Relaxed point defects in RbNa2Ag3P2 (R-3m)

Each is one defect in a periodic cell, named by the atoms that it adds and removes. Nearby atoms may have rearranged, and its site needn't be the most stable one. Unless it was free, the lattice is the bulk crystal's, which may come from another functional.

One interstitial H atom (Ag18HNa12P12Rb6, charge +1), relaxed in HSE06:
49
Lattice="-2.8352 -8.1845 6.6734 -8.5056 1.6369 6.6734 -8.5056 -1.6369 -6.6734" pbc="T T T"
Ag -8.492 -3.232 -3.54
Ag -7.046 -0.892 -3.392
Ag -9.918 -5.687 -3.338
P -11.342 -6.522 -1.536
P -14.181 -1.643 -1.541
P -8.492 -1.513 -1.498
Na -11.529 -3.341 -1.442
Na -5.535 -3.314 -1.449
H -8.782 -2.918 -1.408
Rb -8.479 -5.038 0.051
Na -11.362 -6.524 1.418
Na -14.123 -1.66 1.39
Na -2.868 -1.618 1.41
P -8.5 -8.19 1.504
P -11.304 -3.251 1.478
P -5.69 -3.273 1.491
Na -8.492 -1.626 1.528
Ag -12.75 -8.994 3.306
Ag -8.541 -6.568 3.349
Ag -14.163 -6.532 3.332
Ag -15.584 -4.076 3.318
Ag -12.747 -4.067 3.294
Ag -9.915 -4.08 3.318
Ag -7.09 -4.116 3.326
Ag -4.26 -4.085 3.31
Ag -11.316 -1.623 3.312
Ag -5.691 -1.637 3.308
P -14.16 -4.881 5.138
P -11.324 0.009 5.14
Na -17.015 -6.569 5.178
Na -5.664 -6.55 5.196
P -8.525 -4.923 5.152
Na -8.499 -1.614 5.188
Na -11.353 -6.29 5.253
Rb -14.185 -8.154 6.664
Rb -8.483 -8.173 6.669
Rb -5.706 -3.306 6.661
Rb -11.309 -3.211 6.677
Na -14.097 -4.888 8.114
Na -8.538 -4.934 8.109
P -11.323 -6.523 8.164
P -5.644 -6.538 8.188
P -8.492 -1.68 8.15
Ag -15.572 -7.352 9.998
Ag -9.911 -7.351 9.982
Ag -7.077 -7.366 10
Ag -12.745 -7.345 9.986
Ag -11.321 -4.885 9.986
Rb -11.334 -6.522 13.29

One interstitial H atom (Ag18HNa12P12Rb6, atomic moments summing to 0.5 μB), loosely relaxed in HSE06:
49
Lattice="-2.8352 -8.1845 6.6734 -8.5056 1.6369 6.6734 -8.5056 -1.6369 -6.6734" pbc="T T T"
Ag -7.047 -0.843 -3.387
Ag -9.937 -5.719 -3.27
Ag -8.51 -3.255 -3.27
Ag -12.731 -0.824 -3.326
H -9.719 -4.189 -2.232
P -11.41 -6.645 -1.503
P -14.162 -1.648 -1.51
P -8.431 -1.527 -1.507
Na -5.642 -3.251 -1.442
Na -11.463 -3.225 -1.378
Rb -8.482 -4.896 0.035
Rb -16.995 -0.027 0.006
Na -11.325 -6.552 1.442
Na -8.479 -1.608 1.447
P -8.454 -8.167 1.5
P -11.326 -3.265 1.519
P -5.647 -3.268 1.522
Na -14.192 -1.633 1.451
Na -2.805 -1.645 1.466
Ag -8.501 -6.553 3.343
Ag -14.175 -6.535 3.343
Ag -15.585 -4.085 3.313
Ag -12.754 -4.076 3.336
Ag -9.922 -4.093 3.339
Ag -7.088 -4.088 3.34
Ag -4.271 -4.138 3.339
Ag -11.317 -1.63 3.333
Ag -5.647 -1.647 3.345
Ag -7.062 0.807 3.336
Ag -12.716 -8.95 3.352
Na -5.64 -6.577 5.231
Na -17.006 -6.548 5.232
Na -11.293 -6.537 5.227
P -14.187 -4.888 5.151
P -8.512 -4.912 5.158
Na -8.495 -1.644 5.228
P -11.327 -0.003 5.158
Rb -14.158 -8.16 6.675
Rb -8.46 -8.166 6.686
Rb -11.334 -3.265 6.669
Rb -5.687 -3.301 6.686
Na -14.16 -4.912 8.117
Na -8.533 -4.875 8.132
P -11.307 -6.562 8.182
P -5.64 -6.548 8.205
P -8.503 -1.625 8.187
Ag -15.566 -7.357 10.009
Ag -12.733 -7.358 10.015
Ag -11.3 -4.919 9.979

One interstitial H atom (Ag18HNa12P12Rb6, charge -1), relaxed in HSE06:
49
Lattice="-2.8352 -8.1845 6.6734 -8.5056 1.6369 6.6734 -8.5056 -1.6369 -6.6734" pbc="T T T"
Ag -7.034 -0.839 -3.42
Ag -12.727 -0.822 -3.32
Ag -9.946 -5.7 -3.238
Ag -8.531 -3.251 -3.24
H -9.749 -4.183 -2.14
Na -5.673 -3.214 -1.456
P -14.161 -1.656 -1.514
P -8.37 -1.405 -1.505
Na -11.442 -3.246 -1.385
Rb -8.479 -4.871 0.044
Na -11.32 -6.573 1.419
Na -8.474 -1.587 1.418
P -8.419 -8.162 1.469
P -11.325 -3.269 1.522
P -5.641 -3.273 1.516
Na -2.763 -1.671 1.5
Na -14.259 -1.628 1.461
Ag -8.491 -6.556 3.324
Ag -14.18 -6.529 3.34
Ag -4.273 -4.158 3.335
Ag -15.594 -4.07 3.307
Ag -12.758 -4.075 3.334
Ag -9.919 -4.099 3.336
Ag -7.089 -4.089 3.33
Ag -5.637 -1.654 3.341
Ag -11.32 -1.632 3.335
Ag -9.895 0.82 3.349
Ag -7.063 0.798 3.333
Ag -12.702 -8.943 3.351
P -14.193 -4.88 5.144
Na -11.255 -6.558 5.226
Na -5.615 -6.597 5.234
Na -17.044 -6.525 5.216
P -2.982 -5.096 5.178
P -8.504 -4.912 5.152
Na -8.485 -1.661 5.243
P -11.342 -0.011 5.161
Rb -14.152 -8.165 6.665
Rb -8.44 -8.145 6.692
Rb -11.331 -3.27 6.682
Rb -5.683 -3.313 6.684
Rb -8.493 1.58 6.682
Na -14.164 -4.92 8.115
Na -8.561 -4.816 8.149
P -11.315 -6.591 8.176
P -5.646 -6.546 8.21
P -8.502 -1.631 8.17
Ag -15.556 -7.357 9.994
Ag -11.294 -4.926 9.963
